Relaxed structures from a DFT study of the reaction O-H* + ZnCl2 → O-ZnCl* + HCl (first ligand exchange) on hydroxylated rutile SnO2(110), with 4.7 terminal OH and 4.7 bridging OH per nm²

They can include metastable forms and reference structures, such as a clean host or a free molecule. Learned potentials proposed many of the starting structures, and made any amorphous part.

A slab (Cl2H24O108Sn48Zn), relaxed in r2SCAN+rVV10 with the first 90 atoms held:
183
Lattice="11.7086 0 0 4.0184 10.9974 0 0 0 30" pbc="T T F"
H 0.828 0.143 6.003
H 3.453 1.976 6.006
H 6.062 3.806 6
H 8.692 5.643 6.003
H 11.317 7.475 6.007
H 13.927 9.304 6.001
O 2.922 1.295 6.444
O 5.537 3.125 6.444
O 8.164 4.962 6.444
O 10.786 6.794 6.445
O 13.402 8.622 6.445
O 4.319 10.459 6.444
H 6.565 1.755 6.693
H 9.187 3.588 6.692
H 11.807 5.422 6.694
H 2.718 7.256 6.695
H 5.341 9.089 6.694
H 7.963 10.921 6.693
O 7.095 1.01 7.107
O 9.716 2.843 7.107
O 12.337 4.676 7.109
O 3.249 6.51 7.108
O 5.871 8.343 7.108
O 8.492 10.176 7.108
O 9.669 0.12 8.24
O 12.29 1.953 8.241
O 3.202 3.786 8.242
O 5.824 5.619 8.24
O 8.445 7.452 8.241
O 11.066 9.284 8.242
Sn 2.659 1.777 8.392
Sn 5.279 3.61 8.392
Sn 7.901 5.443 8.391
Sn 10.522 7.275 8.392
Sn 13.143 9.109 8.392
Sn 4.056 10.942 8.392
Sn 8.5 1.793 8.464
Sn 11.122 3.626 8.466
Sn 2.034 5.459 8.466
Sn 4.655 7.292 8.465
Sn 7.277 9.125 8.466
Sn 9.898 10.958 8.466
O 4.719 1.633 8.638
O 7.339 3.466 8.635
O 9.961 5.299 8.638
O 12.582 7.132 8.639
O 3.494 8.965 8.635
O 6.116 10.798 8.637
O 7.262 0.776 9.745
O 9.883 2.609 9.745
O 12.504 4.442 9.746
O 3.417 6.274 9.745
O 6.038 8.107 9.745
O 8.659 9.94 9.746
O 11.658 0.071 10.449
O 2.571 1.904 10.45
O 5.192 3.738 10.449
O 7.813 5.571 10.449
O 10.434 7.403 10.45
O 13.055 9.236 10.45
Sn 1.314 0.911 11.747
O 5.114 1.058 11.712
Sn 3.936 2.744 11.747
O 7.735 2.891 11.712
Sn 6.556 4.577 11.747
O 10.356 4.724 11.713
Sn 9.178 6.41 11.747
O 12.977 6.557 11.713
Sn 11.799 8.243 11.747
O 3.89 8.39 11.713
Sn 14.42 10.076 11.748
O 6.511 10.223 11.714
Sn 7.173 0.905 11.802
Sn 9.794 2.737 11.802
Sn 12.415 4.57 11.802
Sn 3.328 6.403 11.802
Sn 5.949 8.236 11.802
Sn 8.57 10.069 11.803
O 9.226 0.759 11.857
O 11.847 2.592 11.857
O 2.76 4.425 11.857
O 5.381 6.258 11.858
O 8.002 8.091 11.858
O 10.623 9.924 11.857
O 2.657 1.782 13.054
O 5.278 3.615 13.054
O 7.899 5.448 13.054
O 10.52 7.281 13.055
O 13.141 9.114 13.055
O 4.054 10.947 13.054
O 7.129 0.969 13.847
O 9.749 2.801 13.847
O 12.371 4.634 13.848
O 3.282 6.466 13.847
O 5.903 8.302 13.846
O 8.524 10.135 13.846
Sn 11.699 0.014 15.105
O 9.645 0.163 15.062
Sn 2.611 1.847 15.105
O 12.267 1.992 15.063
Sn 5.231 3.681 15.099
O 3.176 3.827 15.062
Sn 7.853 5.514 15.102
O 5.799 5.662 15.059
Sn 10.474 7.346 15.1
O 8.419 7.494 15.052
Sn 7.245 9.174 15.147
Sn 13.095 9.18 15.099
O 11.039 9.328 15.058
Sn 5.845 0.012 15.152
O 4.666 1.695 15.179
Sn 8.467 1.844 15.157
O 7.29 3.53 15.179
Sn 11.089 3.675 15.152
O 9.911 5.36 15.184
Sn 13.709 5.51 15.158
O 12.531 7.194 15.175
Sn 4.622 7.344 15.151
O 3.446 9.029 15.18
O 6.066 10.859 15.191
O 7.191 0.867 16.449
O 3.359 6.37 16.448
O 9.832 2.687 16.45
O 12.446 4.52 16.451
O 5.974 8.211 16.451
O 8.585 10.038 16.452
O 11.64 0.107 17.172
O 2.546 1.934 17.172
O 5.16 3.771 17.153
O 7.778 5.623 17.158
O 10.399 7.453 17.152
O 13.033 9.276 17.151
O 5.057 1.1 18.326
O 7.704 2.956 18.263
O 10.31 4.777 18.313
O 12.933 6.612 18.254
O 3.872 8.456 18.323
Sn 3.913 2.785 18.448
Sn 6.529 4.608 18.429
Sn 9.156 6.447 18.438
Sn 11.777 8.279 18.429
Sn 14.389 10.106 18.443
O 6.474 10.273 18.438
Sn 1.282 0.959 18.451
Sn 7.126 0.969 18.508
Sn 9.748 2.789 18.511
Sn 12.376 4.638 18.511
Sn 3.283 6.468 18.508
Sn 5.918 8.275 18.506
Sn 8.541 10.114 18.508
O 9.191 0.774 18.599
O 11.817 2.643 18.638
O 2.749 4.464 18.609
O 5.354 6.27 18.606
O 7.987 8.114 18.578
O 10.619 9.955 18.61
O 11.671 0.051 19.781
O 2.589 1.876 19.779
O 5.316 3.562 19.798
O 7.899 5.436 19.793
O 10.546 7.26 19.788
O 13.179 9.06 19.796
H 5.829 2.804 20.213
H 13.711 8.319 20.216
H 8.372 4.767 20.334
H 11.059 6.549 20.257
O 6.784 1.368 20.455
O 9.368 3.067 20.474
O 12.223 5.17 20.457
O 3.04 6.93 20.456
O 5.8 8.45 20.515
O 8.413 10.276 20.518
H 2.749 1.395 20.622
H 4.388 10.719 20.614
H 7.606 1.689 20.857
H 2.483 6.261 20.881
H 5.235 7.77 20.909
H 9.252 10.544 20.92
H 11.912 4.466 21.036
H 10.037 2.703 21.063
Zn 7.1 9.368 21.768
Cl 1.814 0.182 22.229
Cl 8.114 7.923 22.989

A slab (Cl2H24O108Sn48Zn), relaxed in r2SCAN+rVV10 with the first 90 atoms held:
183
Lattice="11.7086 0 0 4.0184 10.9974 0 0 0 30" pbc="T T F"
H 0.828 0.143 6.003
H 3.453 1.976 6.006
H 6.062 3.806 6
H 8.692 5.643 6.003
H 11.317 7.475 6.007
H 13.927 9.304 6.001
O 2.922 1.295 6.444
O 5.537 3.125 6.444
O 8.164 4.962 6.444
O 10.786 6.794 6.445
O 13.402 8.622 6.445
O 4.319 10.459 6.444
H 6.565 1.755 6.693
H 9.187 3.588 6.692
H 11.807 5.422 6.694
H 2.718 7.256 6.695
H 5.341 9.089 6.694
H 7.963 10.921 6.693
O 7.095 1.01 7.107
O 9.716 2.843 7.107
O 12.337 4.676 7.109
O 3.249 6.51 7.108
O 5.871 8.343 7.108
O 8.492 10.176 7.108
O 9.669 0.12 8.24
O 12.29 1.953 8.241
O 3.202 3.786 8.242
O 5.824 5.619 8.24
O 8.445 7.452 8.241
O 11.066 9.284 8.242
Sn 2.659 1.777 8.392
Sn 5.279 3.61 8.392
Sn 7.901 5.443 8.391
Sn 10.522 7.275 8.392
Sn 13.143 9.109 8.392
Sn 4.056 10.942 8.392
Sn 8.5 1.793 8.464
Sn 11.122 3.626 8.466
Sn 2.034 5.459 8.466
Sn 4.655 7.292 8.465
Sn 7.277 9.125 8.466
Sn 9.898 10.958 8.466
O 4.719 1.633 8.638
O 7.339 3.466 8.635
O 9.961 5.299 8.638
O 12.582 7.132 8.639
O 3.494 8.965 8.635
O 6.116 10.798 8.637
O 7.262 0.776 9.745
O 9.883 2.609 9.745
O 12.504 4.442 9.746
O 3.417 6.274 9.745
O 6.038 8.107 9.745
O 8.659 9.94 9.746
O 11.658 0.071 10.449
O 2.571 1.904 10.45
O 5.192 3.738 10.449
O 7.813 5.571 10.449
O 10.434 7.403 10.45
O 13.055 9.236 10.45
Sn 1.314 0.911 11.747
O 5.114 1.058 11.712
Sn 3.936 2.744 11.747
O 7.735 2.891 11.712
Sn 6.556 4.577 11.747
O 10.356 4.724 11.713
Sn 9.178 6.41 11.747
O 12.977 6.557 11.713
Sn 11.799 8.243 11.747
O 3.89 8.39 11.713
Sn 14.42 10.076 11.748
O 6.511 10.223 11.714
Sn 7.173 0.905 11.802
Sn 9.794 2.737 11.802
Sn 12.415 4.57 11.802
Sn 3.328 6.403 11.802
Sn 5.949 8.236 11.802
Sn 8.57 10.069 11.803
O 9.226 0.759 11.857
O 11.847 2.592 11.857
O 2.76 4.425 11.857
O 5.381 6.258 11.858
O 8.002 8.091 11.858
O 10.623 9.924 11.857
O 2.657 1.782 13.054
O 5.278 3.615 13.054
O 7.899 5.448 13.054
O 10.52 7.281 13.055
O 13.141 9.114 13.055
O 4.054 10.947 13.054
O 7.126 0.974 13.847
O 9.749 2.804 13.847
O 12.37 4.635 13.847
O 3.282 6.468 13.848
O 5.901 8.301 13.847
O 8.522 10.136 13.846
O 11.039 9.33 15.047
Sn 5.847 0.011 15.146
Sn 11.697 0.015 15.097
O 9.642 0.163 15.051
Sn 2.61 1.849 15.1
O 12.264 1.996 15.059
Sn 5.233 3.681 15.105
O 3.18 3.826 15.062
Sn 7.852 5.515 15.103
O 5.799 5.66 15.059
Sn 10.473 7.348 15.101
O 8.418 7.495 15.057
Sn 13.093 9.18 15.101
O 4.67 1.696 15.187
Sn 8.468 1.844 15.15
O 7.29 3.528 15.189
Sn 11.086 3.678 15.156
O 9.908 5.363 15.181
Sn 13.709 5.51 15.158
O 12.531 7.195 15.18
Sn 4.622 7.343 15.158
O 3.443 9.027 15.181
Sn 7.242 9.177 15.152
O 6.066 10.862 15.178
O 12.442 4.523 16.448
O 8.599 10.04 16.45
O 7.192 0.872 16.454
O 9.81 2.699 16.453
O 3.368 6.349 16.451
O 5.985 8.195 16.451
O 11.629 0.116 17.149
O 2.552 1.94 17.159
O 5.175 3.768 17.171
O 7.776 5.613 17.166
O 10.391 7.464 17.152
O 13.005 9.301 17.153
O 10.295 4.773 18.269
O 12.933 6.616 18.261
O 3.847 8.44 18.263
O 6.481 10.287 18.296
Sn 1.281 0.949 18.428
O 5.083 1.116 18.4
Sn 3.898 2.792 18.442
O 7.677 2.932 18.391
Sn 9.154 6.452 18.436
Sn 11.774 8.276 18.442
Sn 14.398 10.105 18.429
Sn 7.15 0.938 18.506
Sn 9.758 2.796 18.514
Sn 6.527 4.623 18.455
Sn 12.361 4.641 18.51
Sn 3.284 6.461 18.514
Sn 5.903 8.303 18.512
Sn 8.529 10.125 18.502
O 9.23 0.792 18.596
O 11.83 2.623 18.614
O 2.719 4.461 18.607
O 5.37 6.303 18.627
O 7.981 8.123 18.638
O 10.594 9.945 18.62
O 2.624 1.809 19.794
O 5.207 3.692 19.766
O 7.922 5.424 19.812
O 10.547 7.237 19.784
O 13.173 9.081 19.785
O 4.086 10.905 19.791
H 11.073 6.51 20.232
H 13.686 8.354 20.238
H 4.616 10.167 20.217
H 8.427 4.72 20.286
H 3.1 1.185 20.379
O 7.117 0.989 20.534
O 9.599 3.256 20.477
O 12.113 5.117 20.451
O 3.058 6.94 20.456
O 5.665 8.79 20.456
O 8.284 10.476 20.503
H 5.255 3.316 20.689
H 7.251 1.893 20.846
H 11.565 4.446 20.886
H 2.571 6.252 20.932
H 5.158 8.11 20.923
H 7.79 9.753 20.922
H 9.564 2.489 21.059
Zn 5.72 0.194 21.774
Cl 4.885 2.211 22.332
Cl 10.39 9.485 22.889

A slab (Cl2H24O108Sn48Zn), relaxed in r2SCAN+rVV10 with the first 90 atoms held:
183
Lattice="11.7086 0 0 4.0184 10.9974 0 0 0 30" pbc="T T F"
H 0.828 0.143 6.003
H 3.453 1.976 6.006
H 6.062 3.806 6
H 8.692 5.643 6.003
H 11.317 7.475 6.007
H 13.927 9.304 6.001
O 2.922 1.295 6.444
O 5.537 3.125 6.444
O 8.164 4.962 6.444
O 10.786 6.794 6.445
O 13.402 8.622 6.445
O 4.319 10.459 6.444
H 6.565 1.755 6.693
H 9.187 3.588 6.692
H 11.807 5.422 6.694
H 2.718 7.256 6.695
H 5.341 9.089 6.694
H 7.963 10.921 6.693
O 7.095 1.01 7.107
O 9.716 2.843 7.107
O 12.337 4.676 7.109
O 3.249 6.51 7.108
O 5.871 8.343 7.108
O 8.492 10.176 7.108
O 9.669 0.12 8.24
O 12.29 1.953 8.241
O 3.202 3.786 8.242
O 5.824 5.618 8.24
O 8.445 7.452 8.241
O 11.066 9.284 8.242
Sn 2.659 1.777 8.392
Sn 5.279 3.61 8.392
Sn 7.901 5.443 8.391
Sn 10.522 7.275 8.392
Sn 13.143 9.109 8.392
Sn 4.056 10.942 8.392
Sn 8.5 1.793 8.464
Sn 11.122 3.626 8.466
Sn 2.034 5.459 8.466
Sn 4.655 7.292 8.465
Sn 7.277 9.125 8.466
Sn 9.898 10.958 8.466
O 4.719 1.633 8.638
O 7.339 3.466 8.635
O 9.961 5.299 8.638
O 12.582 7.132 8.638
O 3.494 8.965 8.635
O 6.116 10.798 8.637
O 7.262 0.776 9.745
O 9.883 2.609 9.745
O 12.504 4.442 9.746
O 3.417 6.274 9.746
O 6.038 8.107 9.745
O 8.659 9.94 9.746
O 11.658 0.071 10.449
O 2.571 1.904 10.45
O 5.192 3.738 10.449
O 7.813 5.57 10.449
O 10.434 7.403 10.45
O 13.056 9.236 10.45
Sn 1.314 0.911 11.747
O 5.114 1.058 11.712
Sn 3.936 2.744 11.747
O 7.735 2.891 11.712
Sn 6.556 4.577 11.747
O 10.356 4.724 11.713
Sn 9.178 6.41 11.747
O 12.977 6.557 11.713
Sn 11.799 8.243 11.747
O 3.89 8.39 11.713
Sn 14.42 10.076 11.748
O 6.511 10.223 11.714
Sn 7.173 0.904 11.802
Sn 9.794 2.737 11.802
Sn 12.415 4.57 11.802
Sn 3.328 6.403 11.802
Sn 5.949 8.236 11.802
Sn 8.57 10.069 11.802
O 9.226 0.759 11.857
O 11.847 2.592 11.857
O 2.76 4.425 11.858
O 5.381 6.258 11.858
O 8.002 8.091 11.858
O 10.623 9.924 11.857
O 2.657 1.782 13.054
O 5.278 3.615 13.054
O 7.899 5.448 13.054
O 10.52 7.28 13.054
O 13.141 9.114 13.054
O 4.054 10.947 13.054
O 7.129 0.967 13.847
O 9.75 2.8 13.847
O 12.37 4.634 13.846
O 3.282 6.469 13.846
O 5.904 8.301 13.847
O 8.527 10.132 13.847
Sn 11.7 0.014 15.106
O 9.648 0.158 15.068
Sn 2.61 1.848 15.1
O 12.265 1.993 15.06
Sn 5.232 3.679 15.098
O 3.176 3.829 15.057
Sn 7.853 5.512 15.098
O 5.798 5.661 15.051
Sn 4.625 7.34 15.149
Sn 10.474 7.347 15.098
O 8.419 7.494 15.056
Sn 13.097 9.178 15.105
O 11.043 9.326 15.063
Sn 5.844 0.01 15.158
O 4.666 1.694 15.173
Sn 8.469 1.843 15.158
O 7.291 3.528 15.177
Sn 11.089 3.677 15.155
O 9.911 5.363 15.177
Sn 13.71 5.511 15.152
O 12.533 7.195 15.177
O 3.447 9.026 15.191
Sn 7.243 9.175 15.152
O 6.066 10.858 15.18
O 7.204 0.853 16.447
O 9.833 2.691 16.448
O 12.447 4.537 16.449
O 3.348 6.387 16.453
O 5.965 8.206 16.457
O 8.585 10.027 16.454
O 5.154 3.784 17.144
O 7.778 5.628 17.149
O 11.647 0.095 17.174
O 2.539 1.934 17.157
O 10.414 7.447 17.153
O 13.044 9.257 17.171
O 5.066 1.107 18.259
O 7.691 2.948 18.259
O 10.319 4.777 18.269
O 12.954 6.623 18.328
Sn 3.914 2.778 18.428
Sn 6.534 4.605 18.427
Sn 9.162 6.44 18.423
Sn 11.767 8.279 18.447
Sn 14.386 10.128 18.445
O 6.444 10.251 18.368
Sn 1.295 0.955 18.455
Sn 7.126 0.967 18.508
Sn 9.752 2.8 18.512
Sn 12.374 4.632 18.509
Sn 3.293 6.445 18.509
Sn 5.923 8.269 18.511
O 3.862 8.444 18.47
Sn 8.526 10.133 18.516
O 9.195 0.807 18.587
O 11.837 2.633 18.624
O 2.735 4.44 18.601
O 5.358 6.267 18.562
O 8.009 8.12 18.627
O 10.593 9.95 18.615
O 11.677 0.042 19.773
O 2.697 1.743 19.802
O 5.306 3.575 19.78
O 7.922 5.431 19.786
O 10.556 7.229 19.8
O 13.074 9.216 19.772
H 3.232 1.01 20.227
H 5.831 2.848 20.226
H 8.436 4.702 20.238
H 11.087 6.493 20.223
O 6.886 1.448 20.449
O 9.504 3.287 20.452
O 12.151 5.101 20.462
O 3.148 6.604 20.523
O 8.327 10.643 20.464
O 5.921 8.279 20.552
H 13.453 8.92 20.627
H 4.078 10.628 20.663
H 6.362 0.774 20.906
H 8.989 2.613 20.917
H 11.642 4.419 20.924
H 2.528 5.957 20.892
H 6.609 7.67 20.865
H 7.86 9.968 20.971
Zn 4.413 7.554 21.762
Cl 14.949 9.395 22.222
Cl 5.611 6.179 22.914

A slab (ClH23O108Sn48Zn), relaxed in r2SCAN+rVV10 with the first 90 atoms held:
181
Lattice="11.7086 0 0 4.0184 10.9974 0 0 0 30" pbc="T T F"
H 0.828 0.143 6.003
H 3.453 1.976 6.006
H 6.062 3.806 6
H 8.692 5.643 6.003
H 11.317 7.475 6.007
H 13.927 9.304 6.001
O 2.922 1.295 6.444
O 5.537 3.125 6.444
O 8.164 4.962 6.444
O 10.786 6.794 6.445
O 13.402 8.622 6.445
O 4.319 10.459 6.444
H 6.565 1.755 6.693
H 9.187 3.588 6.692
H 11.807 5.422 6.694
H 2.718 7.256 6.695
H 5.341 9.089 6.694
H 7.963 10.921 6.693
O 7.095 1.01 7.107
O 9.716 2.843 7.107
O 12.337 4.676 7.109
O 3.249 6.51 7.108
O 5.871 8.343 7.108
O 8.492 10.176 7.108
O 9.669 0.12 8.24
O 12.29 1.953 8.241
O 3.202 3.786 8.242
O 5.824 5.619 8.24
O 8.445 7.452 8.241
O 11.066 9.284 8.242
Sn 2.659 1.777 8.392
Sn 5.279 3.61 8.392
Sn 7.901 5.443 8.391
Sn 10.522 7.275 8.392
Sn 13.143 9.109 8.392
Sn 4.056 10.942 8.392
Sn 8.5 1.793 8.464
Sn 11.122 3.626 8.466
Sn 2.034 5.459 8.466
Sn 4.655 7.292 8.465
Sn 7.277 9.125 8.466
Sn 9.898 10.958 8.466
O 4.719 1.633 8.638
O 7.339 3.466 8.635
O 9.961 5.299 8.638
O 12.582 7.132 8.639
O 3.494 8.965 8.635
O 6.116 10.798 8.637
O 7.262 0.776 9.745
O 9.883 2.609 9.745
O 12.504 4.442 9.746
O 3.417 6.274 9.745
O 6.038 8.107 9.745
O 8.659 9.94 9.746
O 11.658 0.071 10.449
O 2.571 1.904 10.45
O 5.192 3.738 10.449
O 7.813 5.571 10.449
O 10.434 7.403 10.45
O 13.055 9.236 10.45
Sn 1.314 0.911 11.747
O 5.114 1.058 11.712
Sn 3.936 2.744 11.747
O 7.735 2.891 11.712
Sn 6.556 4.577 11.747
O 10.356 4.724 11.713
Sn 9.178 6.41 11.747
O 12.977 6.557 11.713
Sn 11.799 8.243 11.747
O 3.89 8.39 11.713
Sn 14.42 10.076 11.748
O 6.511 10.223 11.714
Sn 7.173 0.905 11.802
Sn 9.794 2.737 11.802
Sn 12.415 4.57 11.802
Sn 3.328 6.403 11.802
Sn 5.949 8.236 11.802
Sn 8.57 10.069 11.803
O 9.226 0.759 11.857
O 11.847 2.592 11.857
O 2.76 4.425 11.857
O 5.381 6.258 11.858
O 8.002 8.091 11.858
O 10.623 9.924 11.857
O 2.657 1.782 13.054
O 5.278 3.615 13.054
O 7.899 5.448 13.054
O 10.52 7.281 13.055
O 13.141 9.114 13.055
O 4.054 10.947 13.054
O 7.12 0.974 13.849
O 9.744 2.809 13.847
O 12.364 4.642 13.847
O 3.278 6.469 13.845
O 5.902 8.305 13.845
O 8.527 10.139 13.85
O 9.641 0.164 15.042
O 12.265 1.998 15.045
O 5.797 5.664 15.048
O 8.42 7.497 15.046
Sn 11.695 0.018 15.097
Sn 2.606 1.849 15.104
Sn 5.228 3.683 15.099
O 3.173 3.827 15.054
Sn 7.851 5.517 15.1
Sn 4.62 7.344 15.145
Sn 10.473 7.35 15.102
Sn 7.247 9.178 15.145
Sn 13.095 9.186 15.107
O 11.039 9.33 15.06
Sn 5.842 0.013 15.165
O 4.664 1.696 15.188
Sn 8.465 1.845 15.154
O 7.287 3.532 15.188
Sn 11.087 3.678 15.157
O 9.91 5.364 15.187
Sn 13.707 5.511 15.151
O 12.532 7.199 15.19
O 3.445 9.027 15.178
O 6.066 10.86 15.187
O 3.362 6.358 16.445
O 5.986 8.194 16.444
O 7.206 0.854 16.452
O 9.831 2.682 16.45
O 12.451 4.527 16.452
O 8.586 10.022 16.466
O 11.623 0.126 17.14
O 2.521 1.945 17.167
O 5.143 3.797 17.151
O 7.765 5.65 17.154
O 10.39 7.474 17.159
O 13.034 9.305 17.169
O 5.054 1.111 18.266
O 7.689 2.95 18.255
O 10.305 4.786 18.262
O 12.94 6.624 18.284
O 3.86 8.447 18.295
Sn 1.254 0.961 18.448
Sn 3.901 2.787 18.434
Sn 6.531 4.612 18.427
Sn 9.152 6.453 18.439
Sn 11.777 8.296 18.433
O 6.45 10.257 18.41
Sn 7.121 0.976 18.51
Sn 9.748 2.803 18.511
Sn 12.364 4.648 18.512
Sn 3.283 6.466 18.498
Sn 5.909 8.274 18.487
Sn 8.527 10.134 18.532
Sn 14.412 10.139 18.465
O 9.189 0.801 18.648
O 11.822 2.654 18.637
O 2.736 4.465 18.648
O 5.358 6.278 18.62
O 10.605 9.961 18.647
O 7.978 8.125 18.675
O 2.67 1.769 19.803
O 5.309 3.572 19.786
O 7.929 5.403 19.789
O 10.558 7.246 19.793
O 13.179 9.074 19.808
O 4.057 10.964 19.772
H 5.843 2.825 20.202
H 8.459 4.659 20.208
H 11.087 6.501 20.212
H 13.7 8.334 20.223
H 3.187 1.073 20.284
O 6.849 1.464 20.452
O 9.488 3.298 20.453
O 12.111 5.133 20.457
O 3.108 6.942 20.466
O 5.636 8.413 20.537
O 8.363 10.65 20.482
H 4.989 7.725 20.785
H 6.274 0.802 20.867
H 8.983 2.614 20.915
H 11.604 4.446 20.913
H 2.626 6.255 20.946
H 8.152 9.93 21.088
Zn 5.048 10.148 21.184
Cl 5.674 10.978 23.01

A slab (ClH23O108Sn48Zn), relaxed in r2SCAN+rVV10 with the first 90 atoms held:
181
Lattice="11.7086 0 0 4.0184 10.9974 0 0 0 30" pbc="T T F"
H 0.828 0.143 6.003
H 3.453 1.976 6.006
H 6.062 3.806 6
H 8.692 5.643 6.003
H 11.317 7.475 6.007
H 13.927 9.304 6.001
O 2.922 1.295 6.444
O 5.537 3.125 6.444
O 8.164 4.962 6.444
O 10.786 6.794 6.445
O 13.402 8.622 6.445
O 4.319 10.459 6.444
H 6.565 1.755 6.693
H 9.187 3.588 6.692
H 11.807 5.422 6.694
H 2.718 7.256 6.695
H 5.341 9.089 6.694
H 7.963 10.921 6.693
O 7.095 1.01 7.107
O 9.716 2.843 7.107
O 12.337 4.676 7.109
O 3.249 6.51 7.108
O 5.871 8.343 7.108
O 8.492 10.176 7.108
O 9.669 0.12 8.24
O 12.29 1.953 8.241
O 3.202 3.786 8.242
O 5.824 5.619 8.24
O 8.445 7.452 8.241
O 11.066 9.284 8.242
Sn 2.659 1.777 8.392
Sn 5.279 3.61 8.392
Sn 7.901 5.443 8.391
Sn 10.522 7.275 8.392
Sn 13.143 9.109 8.392
Sn 4.056 10.942 8.392
Sn 8.5 1.793 8.464
Sn 11.122 3.626 8.466
Sn 2.034 5.459 8.466
Sn 4.655 7.292 8.465
Sn 7.277 9.125 8.466
Sn 9.898 10.958 8.466
O 4.719 1.633 8.638
O 7.339 3.466 8.635
O 9.961 5.299 8.638
O 12.582 7.132 8.639
O 3.494 8.965 8.635
O 6.116 10.798 8.637
O 7.262 0.776 9.745
O 9.883 2.609 9.745
O 12.504 4.442 9.746
O 3.417 6.274 9.745
O 6.038 8.107 9.745
O 8.659 9.94 9.746
O 11.658 0.071 10.449
O 2.571 1.904 10.45
O 5.192 3.738 10.449
O 7.813 5.571 10.449
O 10.434 7.403 10.45
O 13.055 9.236 10.45
Sn 1.314 0.911 11.747
O 5.114 1.058 11.712
Sn 3.936 2.744 11.747
O 7.735 2.891 11.712
Sn 6.556 4.577 11.747
O 10.356 4.724 11.713
Sn 9.178 6.41 11.747
O 12.977 6.557 11.713
Sn 11.799 8.243 11.747
O 3.89 8.39 11.713
Sn 14.42 10.076 11.748
O 6.511 10.223 11.714
Sn 7.173 0.905 11.802
Sn 9.794 2.737 11.802
Sn 12.415 4.57 11.802
Sn 3.328 6.403 11.802
Sn 5.949 8.236 11.802
Sn 8.57 10.069 11.803
O 9.226 0.759 11.857
O 11.847 2.592 11.857
O 2.76 4.425 11.857
O 5.381 6.258 11.858
O 8.002 8.091 11.858
O 10.623 9.924 11.857
O 2.657 1.782 13.054
O 5.278 3.615 13.054
O 7.899 5.448 13.054
O 10.52 7.281 13.055
O 13.141 9.114 13.055
O 4.054 10.947 13.054
O 7.124 0.974 13.848
O 9.743 2.807 13.847
O 12.367 4.629 13.842
O 3.284 6.469 13.842
O 5.909 8.304 13.849
O 8.515 10.14 13.852
O 3.174 3.828 15.05
O 11.031 9.329 15.03
Sn 11.696 0.012 15.104
O 9.646 0.166 15.056
Sn 2.608 1.848 15.099
O 12.262 1.991 15.059
Sn 5.231 3.682 15.097
Sn 11.086 3.677 15.15
Sn 7.857 5.518 15.101
Sn 13.706 5.509 15.138
O 5.802 5.665 15.053
Sn 4.628 7.345 15.142
Sn 10.478 7.355 15.122
O 8.423 7.499 15.066
Sn 13.087 9.181 15.092
Sn 5.841 0.01 15.158
O 4.665 1.696 15.184
Sn 8.465 1.844 15.158
O 7.291 3.534 15.187
O 9.915 5.369 15.193
O 12.532 7.191 15.167
O 3.444 9.025 15.186
Sn 7.243 9.177 15.163
O 6.063 10.859 15.19
O 7.198 0.854 16.449
O 9.831 2.698 16.45
O 12.447 4.527 16.441
O 3.362 6.361 16.429
O 5.968 8.201 16.465
O 8.593 10.018 16.47
O 5.149 3.794 17.145
O 12.991 9.287 17.122
O 11.632 0.096 17.171
O 2.533 1.94 17.156
O 7.787 5.651 17.157
O 10.432 7.492 17.196
O 5.06 1.107 18.27
O 7.683 2.959 18.251
O 10.319 4.795 18.294
O 12.96 6.604 18.295
Sn 1.282 0.961 18.444
Sn 3.914 2.777 18.429
Sn 6.538 4.618 18.418
Sn 9.169 6.474 18.439
O 3.83 8.429 18.387
Sn 14.327 10.138 18.406
O 6.443 10.26 18.363
Sn 7.119 0.976 18.51
Sn 9.742 2.819 18.508
Sn 12.372 4.637 18.498
Sn 3.294 6.421 18.466
Sn 5.887 8.292 18.527
Sn 11.834 8.31 18.535
Sn 8.527 10.129 18.533
O 9.178 0.834 18.599
O 11.828 2.645 18.641
O 2.736 4.432 18.595
O 5.358 6.272 18.597
O 7.966 8.126 18.71
O 10.598 9.965 18.677
O 15.721 10.985 19.735
O 2.683 1.75 19.8
O 5.312 3.578 19.781
O 7.93 5.423 19.793
O 10.56 7.241 19.832
O 13.272 9.086 19.77
H 3.211 1.011 20.223
H 5.843 2.838 20.204
H 8.455 4.678 20.212
H 11.082 6.503 20.251
O 6.88 1.487 20.453
O 9.479 3.275 20.457
O 12.212 5.137 20.463
O 3.128 6.564 20.523
O 5.466 8.415 20.531
O 8.297 10.653 20.478
H 15.623 10.992 20.712
H 2.304 6.112 20.787
H 6.385 0.8 20.921
H 8.929 2.598 20.881
Zn 3.294 8.443 20.928
H 11.777 4.443 20.975
H 5.865 7.685 21.021
H 7.823 9.978 20.979
Cl 14.997 9.918 22.511
